Relaxed structures from a DFT study of an interstitial O at the 180° domain wall on (010) in polar orthorhombic (Pca21) Hf0.5Zr0.5O2

They can include metastable forms and reference structures, such as a clean host or a free molecule. Learned potentials proposed many of the starting structures, and made any amorphous part.

The defect with the wall at one place (Hf28O113Zr28, charge -2), relaxed in r2SCAN+rVV10:
169
Lattice="5.0629 5.2509 0 -5.0629 5.2509 0 0.001 0.0001 35.2089" pbc="T T T"
O -1.24 1.369 0.224
O -3.787 6.501 0.228
O 1.275 6.501 0.227
O -1.24 6.62 0.224
Hf 0.056 2.799 1.166
Zr -2.478 5.071 1.173
Zr 2.585 5.071 1.173
Hf 0.056 8.05 1.166
O -3.13 3.267 2.114
O 1.933 3.267 2.114
O -0.589 4.553 2.142
O -0.589 9.805 2.142
O -0.579 1.922 2.876
O -3.123 5.901 2.901
O 1.939 5.902 2.901
O -0.579 7.173 2.876
Hf 0.08 0.165 3.878
Hf 0.08 5.416 3.878
Zr -2.451 7.706 3.873
Zr 2.612 7.706 3.873
O -1.166 3.845 4.823
O -3.713 4.022 4.821
O 1.35 4.022 4.821
O -1.166 9.096 4.823
O 1.331 1.395 5.225
O -1.185 6.472 5.222
O 3.878 6.472 5.221
O 1.332 6.646 5.225
Hf 0.08 2.791 6.224
Zr -2.452 5.081 6.235
Zr 2.611 5.082 6.233
Hf 0.08 8.042 6.224
O -3.144 3.286 7.168
O 1.918 3.286 7.166
O -0.601 4.539 7.195
O -0.602 9.791 7.192
O -0.623 1.898 7.881
O -3.165 5.924 7.91
O 1.895 5.926 7.908
O -0.622 7.151 7.883
Hf 0.065 0.162 8.936
Hf 0.068 5.415 8.935
Zr -2.464 7.715 8.931
Zr 2.6 7.709 8.932
O -1.167 3.839 9.856
O -3.714 4.027 9.858
O 1.353 4.036 9.852
O -1.168 9.093 9.852
O 3.857 6.473 10.248
O 1.313 1.396 10.252
O -1.203 6.477 10.252
O 1.314 6.65 10.262
Hf 0.081 2.8 11.285
Zr -2.454 5.078 11.288
Zr 2.603 5.083 11.307
Hf 0.067 8.05 11.283
O -3.159 3.288 12.214
O 1.937 3.273 12.181
O -0.585 4.569 12.205
O -0.592 9.812 12.198
O -0.634 1.903 12.912
O -3.179 5.915 12.945
O -0.654 7.162 12.934
O 1.871 5.932 12.976
Hf 0.037 0.169 13.989
Hf 0.025 5.454 13.994
Zr -2.51 7.684 13.999
Zr 2.561 7.715 14.009
O -1.21 3.929 14.8
O 1.28 3.95 14.804
O -1.243 9.18 14.805
O -3.769 3.972 14.992
O 3.8 6.481 15.24
O -3.767 6.556 15.295
O 1.222 6.73 15.342
O -1.247 6.508 15.36
Hf 0.185 2.732 16.328
Zr 2.393 5.153 16.319
Hf -0.155 8.241 16.331
Zr -2.288 4.87 16.367
O 2.385 3.151 17.004
O 0.133 4.691 17.033
O -1.672 2.954 17.167
O 4.196 4.838 17.229
O -3.784 3.955 17.58
O 0.598 1.784 18.07
O 1.958 6.047 18.092
O -2.09 5.681 18.223
O -0.348 7.397 18.162
Hf -4.975 5.278 18.928
Hf 0.001 5.497 18.917
Zr -2.48 7.61 18.897
Zr 2.394 7.871 18.892
O -1.237 3.839 19.927
O 1.266 4.004 19.884
O -1.272 9.112 19.934
O -3.802 4.006 20.077
O 3.837 6.518 20.163
O -3.734 6.53 20.417
O 1.259 6.615 20.422
O -1.222 6.555 20.475
Hf 0.058 2.754 21.187
Zr 2.555 5.107 21.197
Zr -2.45 5.078 21.316
Hf -0.003 8.042 21.314
O 1.925 3.267 22.237
O -3.156 3.276 22.314
O -0.57 4.527 22.286
O -0.633 9.819 22.286
O -0.592 1.918 22.989
O -3.107 5.876 23.106
O 1.94 5.87 23.065
O -0.576 7.199 23.098
Hf 0.054 0.173 23.962
Hf 0.067 5.412 23.969
Zr -2.485 7.71 23.951
Zr 2.591 7.677 23.96
O 1.288 3.882 24.953
O -1.225 3.978 24.95
O 3.833 3.988 24.954
O 1.284 9.127 24.959
O -1.186 1.238 25.392
O 1.316 1.383 25.4
O -1.198 6.487 25.415
O 1.323 6.616 25.403
Hf 0.02 2.797 26.295
Zr -2.514 5.072 26.285
Zr 2.556 5.072 26.296
Hf 0.016 8.041 26.287
O -1.855 3.27 27.285
O 0.67 4.543 27.316
O -1.856 8.521 27.287
O 0.662 9.795 27.316
O 0.636 1.93 28.057
O -1.886 5.886 28.08
O 3.185 5.891 28.076
O 0.637 7.18 28.053
Hf -0.013 0.165 29.003
Hf -0.016 5.417 29.001
Zr -2.545 7.695 28.993
Zr 2.517 7.699 28.992
O 1.252 3.851 29.991
O -1.264 4.007 29.988
O 3.799 4.008 29.987
O 1.253 9.101 29.992
O -1.279 1.386 30.404
O -3.825 6.473 30.404
O 1.237 6.473 30.401
O -1.278 6.637 30.405
Hf -0.01 2.789 31.342
Zr -2.542 5.075 31.348
Zr 2.52 5.076 31.347
Hf -0.011 8.04 31.342
O -1.873 3.272 32.315
O 0.644 4.547 32.339
O -1.874 8.523 32.315
O 0.645 9.798 32.339
O 0.654 1.928 33.078
O -1.868 5.89 33.106
O 3.195 5.89 33.105
O 0.654 7.179 33.077
Zr -2.517 7.696 34.049
Zr 2.546 7.695 34.049
Hf 0.012 0.173 34.054
Hf 0.012 5.424 34.054
O -1.207 3.874 34.99
O -3.755 3.995 34.993
O 1.308 3.995 34.993
O -1.207 9.125 34.99
